Relaxed surfaces of Zr5Sb3Pt (P63/mcm)

Miller indices refer to the conventional cell with roughly a = 8.6 Å, c = 5.9 Å. A slab's termination, or an adsorbate's site, needn't be the most stable one. Unless it was free, the lattice is the bulk crystal's, which may come from another functional.

A (10-10) slab (4 Pt, 12 Sb and 20 Zr atoms), relaxed in r2SCAN:
36
Lattice="5.8125 0 0 0 8.7282 0 0 0 28.4012" pbc="T T F"
Sb 1.453 2.523 7.391
Sb 4.359 6.206 7.391
Zr 0 0 8.093
Zr 2.906 0 8.093
Zr 4.359 3.173 8.35
Zr 1.453 5.555 8.35
Pt 0 4.364 10.274
Pt 2.906 4.364 10.274
Sb 4.359 1.026 10.482
Zr 1.453 2.012 10.465
Zr 4.359 6.716 10.465
Sb 1.453 7.703 10.482
Zr 4.359 3.254 12.44
Zr 1.453 5.474 12.44
Zr 0 0 12.965
Zr 2.906 0 12.965
Sb 1.453 2.658 13.366
Sb 4.359 6.071 13.366
Sb 4.359 1.707 15.035
Sb 1.453 7.022 15.035
Zr 0 4.364 15.436
Zr 2.906 4.364 15.436
Zr 1.453 1.11 15.961
Zr 4.359 7.618 15.961
Zr 4.359 2.352 17.936
Sb 1.453 3.338 17.919
Sb 4.359 5.39 17.919
Zr 1.453 6.376 17.936
Pt 0 0 18.127
Pt 2.906 0 18.127
Zr 1.453 1.191 20.051
Zr 4.359 7.537 20.051
Zr 0 4.364 20.308
Zr 2.906 4.364 20.308
Sb 4.359 1.842 21.01
Sb 1.453 6.887 21.01

A (11-22) slab (10 Pt, 30 Sb and 50 Zr atoms), relaxed in r2SCAN with the first 24 atoms held:
90
Lattice="10.4865 0 0 0 15.1177 0 0 0 25.9962" pbc="T T F"
Zr 1.371 5.527 11.138
Zr 1.371 9.591 11.138
Sb 6.463 7.559 11.239
Sb 10.057 0 12.338
Zr 4.662 2.032 12.439
Zr 4.662 13.085 12.439
Sb 9.478 4.638 12.723
Sb 9.478 10.48 12.723
Zr 3.959 7.559 12.907
Pt 6.444 0 12.998
Zr 1.2 2.52 12.998
Zr 6.444 5.039 12.998
Pt 1.2 7.559 12.998
Zr 6.444 10.078 12.998
Zr 1.2 12.598 12.998
Zr 8.928 7.559 13.089
Sb 3.41 4.638 13.273
Sb 3.41 10.48 13.273
Zr 8.226 2.032 13.557
Zr 8.226 13.085 13.557
Sb 2.831 0 13.658
Sb 6.424 7.559 14.757
Zr 1.029 5.527 14.858
Zr 1.029 9.591 14.858
Sb 6.531 0 7.494
Sb 6.081 4.705 7.752
Sb 6.081 10.412 7.752
Zr 1.603 1.849 7.893
Zr 1.603 13.269 7.893
Pt 3.493 0 8.081
Pt 8.391 7.559 8.103
Zr 8.197 2.456 8.189
Sb 0.117 4.52 8.18
Zr 3.108 4.917 8.239
Zr 3.108 10.201 8.239
Sb 0.117 10.598 8.18
Zr 8.197 12.662 8.189
Zr 0.65 7.559 8.339
Zr 5.809 7.559 8.391
Sb 9.985 0 8.65
Zr 4.927 2.176 8.895
Zr 4.927 12.941 8.895
Sb 3.193 7.559 9.753
Zr 8.329 5.531 9.882
Zr 8.329 9.587 9.882
Sb 2.588 2.946 10.421
Sb 2.588 12.171 10.421
Zr 7.592 0 10.482
Zr 10.034 2.493 10.521
Zr 10.034 12.625 10.521
Zr 2.082 0 10.589
Pt 4.899 0 10.57
Zr 4.799 5.071 10.577
Pt 10.068 7.559 10.624
Zr 4.799 10.047 10.577
Sb 7.042 2.962 10.865
Sb 7.042 12.155 10.865
Sb 5.846 2.962 15.131
Sb 5.846 12.155 15.131
Zr 0.319 0 15.407
Pt 7.989 0 15.426
Zr 8.088 5.071 15.419
Pt 2.82 7.559 15.372
Zr 8.088 10.047 15.419
Zr 5.295 0 15.514
Zr 2.854 2.493 15.475
Zr 2.854 12.625 15.475
Sb 10.299 2.946 15.575
Sb 10.299 12.171 15.575
Zr 4.558 5.531 16.114
Zr 4.558 9.587 16.114
Sb 9.695 7.559 16.244
Zr 7.961 2.176 17.101
Zr 7.961 12.941 17.101
Sb 2.902 0 17.346
Zr 7.078 7.559 17.605
Zr 1.751 7.559 17.657
Zr 4.69 2.456 17.807
Sb 2.284 4.52 17.816
Zr 9.779 4.917 17.757
Zr 9.779 10.201 17.757
Sb 2.284 10.598 17.816
Zr 4.69 12.662 17.807
Pt 9.395 0 17.915
Pt 4.496 7.559 17.893
Zr 0.798 1.849 18.103
Zr 0.798 13.269 18.103
Sb 6.806 4.705 18.244
Sb 6.806 10.412 18.244
Sb 6.356 0 18.503

A (21-31) slab (10 Pt, 30 Sb and 50 Zr atoms), relaxed in r2SCAN with the first 28 atoms held:
90
Lattice="10.4865 0 0 2.8113 14.2625 0 0 0 27.4701" pbc="T T F"
Zr 3.393 1.448 11.734
Zr 6.854 0.716 11.851
Sb 8.446 5.594 11.928
Pt 4.833 6.154 12.278
Sb 11.706 6.714 12.628
Zr 2.811 11.592 12.705
Zr 6.273 10.859 12.822
Zr 8.465 2.767 13.133
Sb 1.013 2.322 13.328
Zr 9.837 11.808 13.415
Zr 9.202 8.128 13.512
Sb 7.456 13.623 13.501
Sb 5.431 2.787 13.619
Pt 6.444 8.205 13.56
Zr 3.685 8.283 13.608
Zr 3.051 4.603 13.705
Sb 11.875 14.089 13.792
Zr 4.422 13.643 13.987
Zr 6.615 5.551 14.298
Zr 10.076 4.819 14.415
Sb 11.667 9.697 14.492
Pt 8.055 10.257 14.842
Sb 4.442 10.816 15.192
Zr 3.222 1.432 15.269
Zr 6.683 0.699 15.386
Zr 11.687 6.87 15.697
Sb 4.234 6.424 15.892
Zr 10.247 1.648 15.979
Sb 8.153 12.634 7.555
Zr 6.871 3.181 7.823
Zr 10.115 2.617 7.955
Sb 7.941 8.433 8.096
Zr 4.792 8.683 8.216
Sb 11.345 5.384 8.268
Pt 2.82 14.218 8.301
Sb 5.482 5.804 8.45
Sb 1.819 9.035 8.384
Zr 3.383 3.777 8.467
Zr 5.582 13.947 8.518
Zr 7.801 0.109 8.582
Zr 9.911 10.657 8.676
Zr 8.434 5.402 8.922
Zr 3.083 11.731 9.223
Sb 5.179 1.431 9.341
Zr 6.434 10.82 9.344
Pt 1.767 2.021 9.456
Zr 10.124 7.478 10.077
Sb 8.451 2.608 10.201
Zr 3.041 6.786 10.173
Zr 8.056 12.869 10.608
Zr 6.589 7.658 10.781
Sb 11.11 12.469 10.755
Zr 5.955 4.066 10.926
Zr 10.389 0.496 11.014
Pt 3.22 4.128 10.993
Zr 10.958 4.135 11.047
Sb 4.237 9.527 10.966
Sb 5.054 12.932 11.131
Sb 8.652 9.946 11.238
Zr 11.691 9.526 11.397
Sb 7.86 3.46 15.994
Pt 9.691 12.317 16.107
Zr 12.433 12.256 16.077
Sb 8.662 6.881 16.156
Zr 6.936 12.352 16.195
Sb 1.793 3.932 16.292
Zr 6.3 8.744 16.338
Zr 4.838 3.523 16.522
Zr 9.829 9.652 16.932
Sb 4.439 13.791 16.923
Zr 2.77 8.915 17.042
Pt 8.381 0.133 17.626
Sb 4.864 0.725 17.783
Zr 6.468 5.585 17.778
Zr 9.899 4.683 17.909
Zr 4.472 10.98 18.2
Zr 2.245 2.13 18.536
Zr 2.904 5.659 18.5
Zr 7.267 2.407 18.578
Zr 9.528 12.674 18.631
Sb 11.046 7.43 18.702
Sb 7.429 10.63 18.661
Pt 9.968 2.087 18.88
Zr 8.069 7.745 18.897
Sb 12.031 11.008 18.851
Sb 4.943 7.957 19.03
Zr 2.799 13.718 19.18
Zr 6.026 13.213 19.312
Sb 4.809 3.764 19.576
Pt 1.132 4.165 19.855

A (0001) slab (8 Pt, 24 Sb and 40 Zr atoms), relaxed in r2SCAN:
72
Lattice="8.7282 0 0 0 15.1177 0 0 0 26.6251" pbc="T T F"
Pt 4.33 7.566 7.387
Zr 4.384 2.522 7.685
Zr 8.711 10.078 7.677
Sb 1.713 3.007 8.726
Sb 6.118 4.603 8.741
Sb 6.042 10.562 8.74
Sb 1.761 12.125 8.725
Sb 5.367 15.084 8.706
Sb 0.82 7.523 8.75
Zr 3.347 5.7 9.033
Zr 3.209 9.334 9.049
Zr 2.367 0.064 9.123
Zr 7.544 1.996 9.137
Zr 6.438 7.635 9.059
Zr 7.649 13.062 9.138
Zr 8.72 5.04 10.245
Zr 4.371 12.597 10.225
Pt 0.042 0.002 10.285
Zr 4.369 2.517 10.42
Zr 8.721 10.082 10.43
Pt 4.315 7.542 10.714
Zr 6.392 0.002 11.806
Zr 1.216 2.042 11.81
Sb 2.642 4.66 11.843
Sb 2.696 10.505 11.843
Zr 1.183 13.066 11.815
Sb 3.426 15.077 11.846
Sb 7.074 2.947 11.863
Zr 5.545 5.476 11.888
Sb 7.709 7.529 11.856
Zr 1.937 7.594 11.908
Zr 5.553 9.62 11.887
Sb 7.008 12.194 11.861
Pt 0.019 0.005 13.119
Zr 4.361 2.522 13.314
Zr 0.003 5.037 13.311
Zr 0 10.08 13.326
Zr 4.364 12.596 13.299
Pt 4.345 7.554 13.506
Zr 7.548 2.083 14.737
Zr 7.54 13.057 14.738
Zr 2.427 15.083 14.717
Sb 5.384 0.029 14.769
Sb 1.722 2.899 14.782
Sb 6.019 4.611 14.762
Zr 3.148 5.516 14.815
Sb 0.938 7.6 14.78
Zr 6.7 7.557 14.819
Zr 3.181 9.61 14.81
Sb 6.084 10.482 14.764
Sb 1.668 12.171 14.782
Pt 0.049 0.017 15.911
Zr 8.723 5.042 16.205
Zr 4.371 12.594 16.195
Pt 4.322 7.557 16.34
Zr 4.372 2.519 16.38
Zr 8.721 10.08 16.4
Zr 5.548 5.563 17.488
Zr 1.997 7.494 17.502
Zr 5.443 9.614 17.487
Zr 1.017 1.859 17.592
Zr 1.155 13.342 17.576
Zr 6.655 15.042 17.566
Sb 3.545 0.036 17.875
Sb 6.974 2.956 17.884
Sb 2.651 4.552 17.899
Sb 7.725 7.593 17.919
Sb 2.603 10.551 17.9
Sb 7.05 12.115 17.885
Zr 8.709 5.037 18.94
Zr 4.382 12.599 18.949
Pt 0.034 15.111 19.238

A (10-12) slab (8 Pt, 24 Sb and 40 Zr atoms), relaxed in r2SCAN:
72
Lattice="8.7282 0 0 0 16.1966 0 0 0 25.8507" pbc="T T F"
Pt 8.703 0.778 7.385
Sb 5.976 12.243 7.633
Sb 7.075 4.197 7.666
Zr 0.951 3.025 8.332
Zr 3.264 11.408 8.354
Zr 8.561 6.621 8.491
Sb 0.906 9.518 8.547
Zr 4.585 14.707 8.479
Sb 3.568 1.397 8.581
Zr 6.653 1.559 8.993
Zr 6.647 9.728 9.046
Zr 4.528 4.226 9.242
Zr 8.544 12.373 9.21
Zr 1.133 16.079 9.578
Sb 5.932 6.959 9.802
Zr 3.118 7.891 9.76
Sb 7.109 15.002 9.925
Sb 1.787 5.282 10.217
Pt 4.342 10.136 10.216
Sb 2.547 13.493 10.251
Pt 0.071 2.181 10.558
Zr 7.537 4.58 10.796
Zr 5.54 12.596 10.786
Zr 8.718 7.82 11.084
Zr 4.387 15.92 11.111
Zr 1.966 10.708 11.492
Zr 2.467 2.623 11.576
Sb 5.414 2.601 11.585
Sb 7.743 10.692 11.59
Zr 4.335 5.495 11.978
Zr 0.026 13.571 12.008
Zr 5.545 8.785 12.329
Zr 7.522 0.668 12.41
Sb 1.688 16.116 12.631
Sb 2.648 7.976 12.671
Pt 4.314 11.18 12.77
Pt 8.678 3.177 13.081
Sb 7.012 6.38 13.18
Sb 6.052 14.436 13.22
Zr 3.158 13.689 13.441
Zr 1.18 5.571 13.522
Zr 4.39 0.785 13.843
Zr 8.699 8.862 13.873
Sb 3.379 3.665 14.26
Zr 6.832 11.733 14.275
Sb 1.05 11.755 14.266
Zr 6.33 3.649 14.359
Zr 0.023 14.633 14.739
Zr 4.354 6.536 14.767
Zr 1.176 1.761 15.065
Zr 3.173 9.776 15.055
Pt 4.435 12.175 15.292
Sb 6.911 0.863 15.599
Pt 8.706 4.221 15.634
Sb 6.151 9.074 15.634
Sb 2.745 15.551 15.926
Sb 1.568 7.397 16.049
Zr 7.482 6.465 16.091
Zr 5.498 14.474 16.272
Zr 4.18 1.983 16.64
Zr 0.164 10.13 16.609
Zr 2.283 4.628 16.805
Zr 2.289 12.797 16.858
Sb 5.27 4.838 17.304
Sb 7.932 12.959 17.27
Zr 4.197 7.735 17.36
Zr 0.221 15.846 17.372
Zr 7.628 2.948 17.496
Zr 5.315 11.331 17.519
Sb 1.612 2.113 18.218
Sb 2.711 10.159 18.185
Pt 4.339 13.578 18.466

A (10-11) slab (12 Pt, 36 Sb and 60 Zr atoms), relaxed in r2SCAN:
108
Lattice="10.4865 0 0 3.2218 15.8729 0 0 0 28.9969" pbc="T T F"
Pt 4.82 2.416 7.638
Zr 7.448 1.709 7.834
Zr 2.283 1.991 7.973
Sb 9.304 7.314 8.19
Sb 5.59 14.986 8.165
Zr 6.318 7.643 8.455
Sb 10.146 14.848 8.509
Zr 13.129 15.467 8.528
Sb 3.263 7.44 8.561
Sb 10.038 2.672 8.914
Zr 4.591 4.774 8.93
Pt 3.225 10.363 8.975
Zr 1.098 5.337 9.07
Sb 6.279 10.565 9.053
Zr 11.83 12.331 9.145
Zr 7.797 13.152 9.209
Zr 4.697 0.707 9.826
Pt 6.483 3.042 9.797
Zr 8.19 5.11 9.891
Zr 11.537 8.819 9.935
Zr 4.381 12.766 9.969
Sb 9.633 11.014 10.396
Sb 2.828 3.129 10.585
Zr 1.155 0.523 10.652
Zr 7.943 8.486 10.68
Zr 8.192 1.111 10.944
Sb 5.771 6.449 11.099
Zr 4.491 9.27 11.088
Sb 12.681 14.295 11.183
Zr 2.749 6.105 11.39
Zr 9.61 13.931 11.412
Sb 10.258 6.597 11.536
Sb 6.595 14.465 11.58
Zr 10.732 3.663 11.973
Pt 7.989 3.621 12.109
Zr 7.182 11.552 12.073
Zr 12.217 11.582 12.21
Zr 5.263 3.676 12.271
Pt 4.524 11.672 12.405
Sb 5.829 0.775 12.787
Sb 2.198 8.758 12.835
Zr 9.639 9.216 12.931
Zr 2.799 1.258 12.969
Sb 10.234 1.003 13.316
Zr 7.854 6.18 13.315
Sb 6.635 8.929 13.383
Zr 4.255 14.158 13.417
Zr 4.393 6.821 13.738
Zr 11.239 14.73 13.74
Sb 9.674 12.123 13.834
Sb 2.768 4.235 13.857
Pt 9.595 4.377 14.342
Zr 11.413 6.542 14.351
Zr 7.849 14.448 14.438
Zr 7.849 2.336 14.559
Zr 4.286 10.242 14.646
Pt 6.104 12.407 14.655
Sb 12.931 12.549 15.139
Sb 6.025 4.661 15.163
Zr 4.46 2.054 15.257
Zr 11.306 9.963 15.259
Zr 0.957 2.626 15.58
Sb 9.064 7.854 15.613
Zr 7.844 10.604 15.682
Sb 5.465 15.78 15.681
Zr 12.899 15.525 16.028
Zr 6.059 7.568 16.065
Sb 6.648 0.136 16.209
Sb 3.014 8.026 16.162
Pt 11.175 5.112 16.592
Zr 10.436 13.108 16.726
Zr 3.481 5.202 16.786
Zr 8.517 5.232 16.924
Pt 7.709 13.163 16.888
Zr 4.967 13.121 17.024
Sb 9.104 2.319 17.417
Sb 5.441 10.187 17.461
Zr 6.089 2.853 17.585
Zr 2.463 10.679 17.607
Sb 3.018 2.489 17.814
Zr 11.207 7.514 17.909
Sb 9.928 10.335 17.898
Zr 7.506 15.673 18.053
Zr 0.835 0.388 18.345
Zr 7.755 8.297 18.317
Sb 12.871 13.655 18.412
Sb 6.065 5.769 18.601
Zr 0.831 4.018 19.028
Zr 4.161 7.965 19.062
Zr 7.508 11.673 19.106
Zr 7.78 0.204 19.171
Pt 9.216 13.742 19.2
Zr 7.901 3.632 19.787
Zr 3.869 4.453 19.852
Sb 9.419 6.219 19.944
Zr 4.114 11.447 19.927
Pt 1.987 6.42 20.022
Zr 11.107 12.009 20.066
Sb 5.661 14.112 20.083
Sb 1.949 9.344 20.436
Zr 2.57 1.317 20.469
Sb 5.552 1.935 20.487
Zr 9.38 9.141 20.542
Sb 10.109 1.798 20.831
Sb 6.395 9.47 20.807
Zr 13.416 14.792 21.024
Zr 8.25 15.075 21.163
Pt 10.878 14.368 21.358

A (11-21) slab (6 Pt, 18 Sb and 30 Zr atoms), relaxed in r2SCAN with the first 24 atoms held:
54
Lattice="10.4865 0 0 -0.4105 10.4785 0 0 0 25.0735" pbc="T T F"
Sb 7.867 1.49 10.594
Sb 1.181 7.919 10.594
Sb 1.799 1.871 10.99
Zr 4.833 1.391 11.07
Sb 4.234 4.404 11.15
Zr 1.2 4.883 11.07
Pt 8.055 8.376 11.07
Sb 8.653 4.784 11.546
Sb 4.442 8.833 11.546
Zr 6.273 6.523 12.074
Zr 9.905 2.327 12.749
Zr 1.937 9.988 12.749
Zr 6.444 3.066 12.815
Zr 2.811 6.559 12.815
Pt 9.665 10.052 12.815
Zr 9.837 7.298 12.881
Zr 6.907 10.115 12.881
Zr 2.982 3.102 13.556
Sb 4.813 0.791 14.084
Sb 0.602 4.841 14.084
Sb 5.02 5.221 14.48
Pt 1.2 1.248 14.56
Zr 8.055 4.741 14.56
Zr 4.422 8.234 14.56
Sb 1.021 1.062 7.54
Sb 8.315 8.648 7.507
Pt 4.839 5.033 7.635
Zr 8.47 1.047 7.752
Zr 0.715 8.505 7.752
Sb 5.398 1.424 8.002
Sb 1.212 5.45 8.002
Zr 3.127 3.252 8.605
Pt 6.594 6.857 9.04
Zr 10.073 3.161 9.304
Zr 2.764 10.189 9.304
Zr 6.544 4.052 9.407
Zr 9.295 6.574 9.414
Zr 3.792 6.698 9.407
Zr 6.205 9.545 9.414
Zr 9.82 10.213 10.024
Sb 7.48 7.779 14.779
Sb 8.049 1.76 15.141
Sb 1.444 8.111 15.141
Zr 9.476 9.854 15.336
Zr 5.413 2.896 16.192
Zr 2.682 5.523 16.192
Zr 9.738 6.39 16.245
Zr 6.004 9.981 16.245
Zr 3.172 0.164 16.298
Zr 0.04 3.176 16.298
Pt 2.746 2.856 16.366
Zr 6.102 6.346 16.887
Sb 8.05 4.379 17.638
Sb 4.061 8.216 17.638

A (11-21) slab (12 Pt, 36 Sb and 60 Zr atoms), relaxed in r2SCAN:
108
Lattice="10.4865 0 0 0.8211 20.9569 0 0 0 25.4698" pbc="T T F"
Sb 8.135 2.168 7.445
Pt 1.948 9.053 7.541
Sb 8.674 12.975 7.617
Zr 5.128 1.889 7.701
Sb 2.112 1.792 7.826
Zr 9.09 15.878 7.856
Sb 8.746 8.631 7.956
Sb 9.352 18.816 7.978
Sb 2.488 12.487 8.113
Zr 10.242 0.158 8.565
Zr 10.698 10.736 8.588
Zr 10.335 3.545 9.087
Pt 3.653 6.966 9.061
Zr 6.798 0.088 9.25
Zr 3.514 4.176 9.157
Zr 6.286 7.541 9.246
Pt 4.066 17.563 9.174
Zr 0.93 7.399 9.273
Zr 7.22 10.844 9.272
Zr 4.213 20.224 9.318
Zr 3.642 9.854 9.405
Zr 10.861 14.183 9.43
Zr 3.59 14.919 9.379
Zr 6.839 17.628 9.352
Zr 1.355 17.453 9.451
Zr 7.012 3.392 9.945
Zr 7.604 14.088 10.192
Sb 8.867 5.947 10.277
Sb 4.624 1.745 10.536
Pt 5.415 5.401 10.633
Sb 5.021 12.377 10.569
Sb 9.312 16.409 10.703
Sb 9.076 1.449 10.893
Zr 1.567 1.948 10.855
Pt 5.661 15.73 10.893
Zr 8.842 8.998 10.982
Sb 9.478 11.939 11.046
Zr 9.28 19.444 10.997
Zr 1.984 12.47 11.147
Sb 1.811 19.906 11.052
Sb 1.61 5.026 11.232
Sb 1.379 9.51 11.214
Sb 5.834 9.17 11.519
Sb 6.251 19.519 11.492
Sb 1.987 15.439 11.693
Zr 3.541 7.304 11.783
Zr 3.888 17.719 11.902
Zr 9.636 3.846 12.529
Zr 6.736 1.034 12.637
Zr 4.125 3.786 12.613
Pt 6.894 3.825 12.599
Zr 7.007 6.533 12.641
Zr 10.448 7.213 12.619
Zr 3.17 0.237 12.668
Zr 7.112 11.5 12.829
Zr 7.383 16.999 12.833
Zr 10.948 17.796 12.802
Zr 3.671 10.821 12.851
Zr 4.483 14.187 12.941
Pt 7.225 14.208 12.871
Zr 9.994 14.247 12.857
Zr 10.231 0.315 13.567
Zr 10.578 10.729 13.687
Sb 1.646 2.594 13.777
Sb 8.285 8.864 13.951
Sb 8.688 19.471 13.978
Sb 2.022 13.007 14.238
Zr 1.648 5.563 14.323
Sb 2.253 8.524 14.256
Sb 4.641 6.094 14.423
Sb 2.643 19.085 14.417
Zr 5.276 9.035 14.488
Zr 5.66 19.546 14.473
Pt 8.458 2.304 14.577
Zr 2.065 16.086 14.614
Sb 5.043 16.585 14.576
Sb 4.807 1.625 14.767
Pt 8.704 12.632 14.837
Sb 9.098 5.657 14.9
Sb 9.495 16.288 14.934
Sb 5.252 12.086 15.193
Zr 6.514 3.945 15.278
Zr 7.107 14.641 15.525
Zr 2.277 0.58 16.019
Zr 3.258 3.85 16.04
Zr 7.279 0.405 16.117
Zr 10.529 3.114 16.09
Zr 10.477 8.179 16.065
Zr 6.899 7.189 16.198
Zr 7.833 10.492 16.224
Zr 2.702 10.635 16.197
Zr 7.321 17.946 16.22
Zr 10.727 18.766 16.152
Pt 10.053 0.47 16.296
Zr 10.605 13.858 16.313
Pt 10.466 11.068 16.409
Zr 3.784 14.488 16.382
Zr 3.421 7.297 16.882
Zr 3.877 17.876 16.905
Sb 1.145 5.546 17.356
Sb 5.373 9.402 17.514
Sb 5.588 20.174 17.492
Zr 5.029 2.156 17.614
Sb 1.52 16.242 17.644
Zr 8.991 16.144 17.769
Sb 5.445 5.059 17.853
Pt 1.685 8.98 17.929
Sb 5.984 15.865 18.025

A (0001) slab (4 Pt, 12 Sb and 20 Zr atoms), relaxed in r2SCAN with the first 18 atoms held:
36
Lattice="8.7282 0 0 -4.3641 7.5588 0 0 0 25.1719" pbc="T T F"
Zr 2.347 0 10.406
Sb 5.355 0 10.406
Zr -1.173 2.032 10.406
Sb 1.687 2.921 10.406
Sb -2.678 4.638 10.406
Zr 3.191 5.527 10.406
Pt 0 0 11.859
Zr 4.364 2.52 11.859
Zr 0 5.039 11.859
Sb 3.373 0 13.313
Zr 6.382 0 13.313
Zr 1.173 2.032 13.313
Sb -1.687 2.921 13.313
Sb 2.678 4.638 13.313
Zr -3.191 5.527 13.313
Pt 0 0 14.766
Zr 4.364 2.52 14.766
Zr 0 5.039 14.766
Sb 3.39 0 7.393
Sb -1.695 2.936 7.393
Sb 2.669 4.623 7.393
Zr 6.465 0 7.715
Zr 1.131 1.96 7.715
Zr -3.233 5.599 7.715
Zr 4.364 2.52 8.823
Zr 0 5.039 8.823
Pt 0 0 8.991
Zr 2.382 0 16.122
Zr -1.191 2.063 16.122
Zr 3.173 5.496 16.122
Sb 5.368 0 16.478
Sb 1.68 2.91 16.478
Sb -2.684 4.649 16.478
Pt 0 0 17.405
Zr 4.364 2.52 17.545
Zr 0 5.039 17.545

A (10-12) slab (8 Pt, 24 Sb and 40 Zr atoms), relaxed in r2SCAN with the first 28 atoms held:
72
Lattice="8.7282 0 0 0 16.1966 0 0 0 25.5427" pbc="T T F"
Zr 1.173 3.461 10.84
Zr 3.191 11.56 10.84
Zr 0 6.79 11.117
Zr 4.364 14.888 11.117
Sb 3.373 1.564 11.569
Zr 6.382 1.564 11.569
Sb 0.991 9.663 11.569
Zr 6.711 9.663 11.569
Zr 4.364 4.438 12.021
Zr 0 12.536 12.021
Zr 3.191 7.766 12.298
Zr 1.173 15.864 12.298
Sb 6.051 6.936 12.617
Sb 7.042 15.034 12.617
Pt 0 2.086 12.925
Pt 4.364 10.184 12.925
Sb 1.687 5.334 13.233
Sb 2.678 13.432 13.233
Zr 7.555 4.504 13.552
Zr 5.537 12.603 13.552
Zr 0 7.832 13.83
Zr 4.364 15.931 13.83
Zr 2.347 2.607 14.282
Sb 5.355 2.607 14.282
Zr 2.018 10.706 14.282
Sb 7.737 10.706 14.282
Zr 4.364 5.481 14.734
Zr 0 13.579 14.734
Pt 4.326 7.799 7.354
Pt 0.039 15.897 7.354
Sb 1.657 3.169 7.639
Sb 2.707 11.267 7.639
Zr 7.765 1.982 8.213
Zr 5.327 10.08 8.213
Zr 0.213 5.601 8.482
Zr 4.151 13.7 8.482
Sb 5.164 0.366 8.559
Sb 7.928 8.464 8.559
Zr 2.114 0.52 8.935
Zr 2.25 8.618 8.935
Zr 4.176 3.219 9.229
Zr 0.188 11.317 9.229
Zr 5.52 6.912 9.557
Zr 7.573 15.011 9.557
Sb 2.735 5.863 9.915
Sb 1.63 13.962 9.915
Sb 6.911 4.279 10.128
Sb 6.181 12.377 10.128
Pt 8.677 1.114 10.377
Pt 4.415 9.213 10.377
Zr 7.55 0.668 15.047
Zr 5.543 8.766 15.047
Sb 2.564 7.955 15.492
Sb 1.8 16.053 15.492
Pt 0.006 3.131 15.569
Pt 4.358 11.229 15.569
Sb 7.136 6.367 16.037
Sb 5.956 14.465 16.037
Zr 1.204 5.398 16.117
Zr 3.16 13.497 16.117
Zr 4.509 0.941 16.622
Zr 8.584 9.039 16.622
Zr 6.453 3.597 16.799
Zr 6.64 11.695 16.799
Sb 3.447 3.792 17.27
Zr 4.507 6.713 17.345
Sb 0.917 11.89 17.27
Zr 8.585 14.811 17.345
Zr 1.091 1.875 17.448
Zr 3.273 9.973 17.448
Sb 7.104 1.055 18.181
Sb 5.988 9.153 18.181
